Relaxed structures: Ni(001) on TiN(001) (rock salt structure)

The metal film is strained to fit the substrate, and the learned potential PET-MAD placed it. DFT then relaxed the substrate's upper half and the film's two nearest planes, with the rest of the film rigid.

The substrate's slab alone (36 N and 36 Ti atoms), relaxed in r2SCAN+rVV10:
72
Lattice="8.9629 0 0 0 8.9629 0 0 0 24.6678" pbc="T T F"
N 0 0 5.5
N 2.987 0 5.5
N 5.975 0 5.5
N 0 2.987 5.5
N 2.987 2.987 5.5
N 5.975 2.987 5.5
N 0 5.975 5.5
N 2.987 5.975 5.5
N 5.975 5.975 5.5
Ti 1.494 1.493 5.66
Ti 4.481 1.493 5.66
Ti 7.469 1.493 5.66
Ti 1.494 4.481 5.66
Ti 4.481 4.481 5.66
Ti 7.469 4.481 5.66
Ti 1.494 7.469 5.66
Ti 4.481 7.469 5.66
Ti 7.469 7.469 5.66
Ti 0 0 7.657
Ti 2.988 0 7.657
Ti 5.975 0 7.657
N 1.494 1.494 7.657
N 4.481 1.494 7.657
N 7.469 1.494 7.657
Ti 0 2.988 7.657
Ti 2.988 2.988 7.657
Ti 5.975 2.988 7.657
N 1.494 4.481 7.657
N 4.481 4.481 7.657
N 7.469 4.481 7.657
Ti 0 5.975 7.657
Ti 2.988 5.975 7.657
Ti 5.975 5.975 7.657
N 1.494 7.469 7.657
N 4.481 7.469 7.657
N 7.469 7.469 7.657
Ti 1.494 1.494 9.741
Ti 4.482 1.494 9.741
Ti 7.47 1.494 9.741
Ti 1.494 4.481 9.741
Ti 4.482 4.481 9.741
Ti 7.47 4.481 9.741
Ti 1.494 7.469 9.741
Ti 4.482 7.469 9.741
Ti 7.47 7.469 9.741
N 0.001 0 9.784
N 2.988 0 9.784
N 5.976 0 9.784
N 0.001 2.988 9.784
N 2.988 2.988 9.784
N 5.976 2.988 9.784
N 0.001 5.975 9.784
N 2.988 5.975 9.784
N 5.976 5.975 9.784
Ti 0.001 0 11.765
Ti 2.988 0 11.765
Ti 5.976 0 11.765
Ti 0.001 2.988 11.765
Ti 2.988 2.988 11.765
Ti 5.976 2.988 11.765
Ti 0.001 5.975 11.765
Ti 2.988 5.975 11.765
Ti 5.976 5.975 11.765
N 1.494 1.494 11.921
N 4.482 1.494 11.921
N 7.47 1.494 11.921
N 1.494 4.482 11.921
N 4.482 4.482 11.921
N 7.47 4.482 11.921
N 1.494 7.469 11.921
N 4.482 7.469 11.921
N 7.47 7.469 11.921

The strained film alone (52 Ni atoms), relaxed in r2SCAN+rVV10:
52
Lattice="8.9629 0 0 0 8.9629 0 0 0 24.6678" pbc="T T F"
Ni 3.498 0.254 14.31
Ni 6.946 0.943 14.31
Ni 1.43 1.633 14.31
Ni 4.877 2.322 14.31
Ni 8.325 3.011 14.31
Ni 2.809 3.701 14.31
Ni 6.256 4.39 14.31
Ni 0.741 5.08 14.31
Ni 4.188 5.769 14.31
Ni 7.635 6.459 14.31
Ni 2.12 7.148 14.31
Ni 5.567 7.838 14.31
Ni 0.051 8.527 14.31
Ni 5.222 0.598 15.949
Ni 8.669 1.288 15.949
Ni 3.154 1.977 15.949
Ni 6.601 2.667 15.949
Ni 1.085 3.356 15.949
Ni 4.532 4.045 15.949
Ni 7.98 4.735 15.949
Ni 2.464 5.424 15.949
Ni 5.911 6.114 15.949
Ni 0.396 6.803 15.949
Ni 3.843 7.493 15.949
Ni 7.29 8.182 15.949
Ni 1.775 8.872 15.949
Ni 3.497 0.252 17.689
Ni 6.945 0.942 17.689
Ni 1.429 1.631 17.689
Ni 4.876 2.321 17.689
Ni 8.323 3.01 17.689
Ni 2.808 3.7 17.689
Ni 6.255 4.389 17.689
Ni 0.739 5.078 17.689
Ni 4.187 5.768 17.689
Ni 7.634 6.457 17.689
Ni 2.118 7.147 17.689
Ni 5.566 7.836 17.689
Ni 0.05 8.526 17.689
Ni 5.221 0.597 19.422
Ni 8.668 1.286 19.422
Ni 3.153 1.976 19.422
Ni 6.6 2.665 19.422
Ni 1.084 3.355 19.422
Ni 4.531 4.044 19.422
Ni 7.979 4.734 19.422
Ni 2.463 5.423 19.422
Ni 5.91 6.113 19.422
Ni 0.395 6.802 19.422
Ni 3.842 7.492 19.422
Ni 7.289 8.181 19.422
Ni 1.774 8.87 19.422
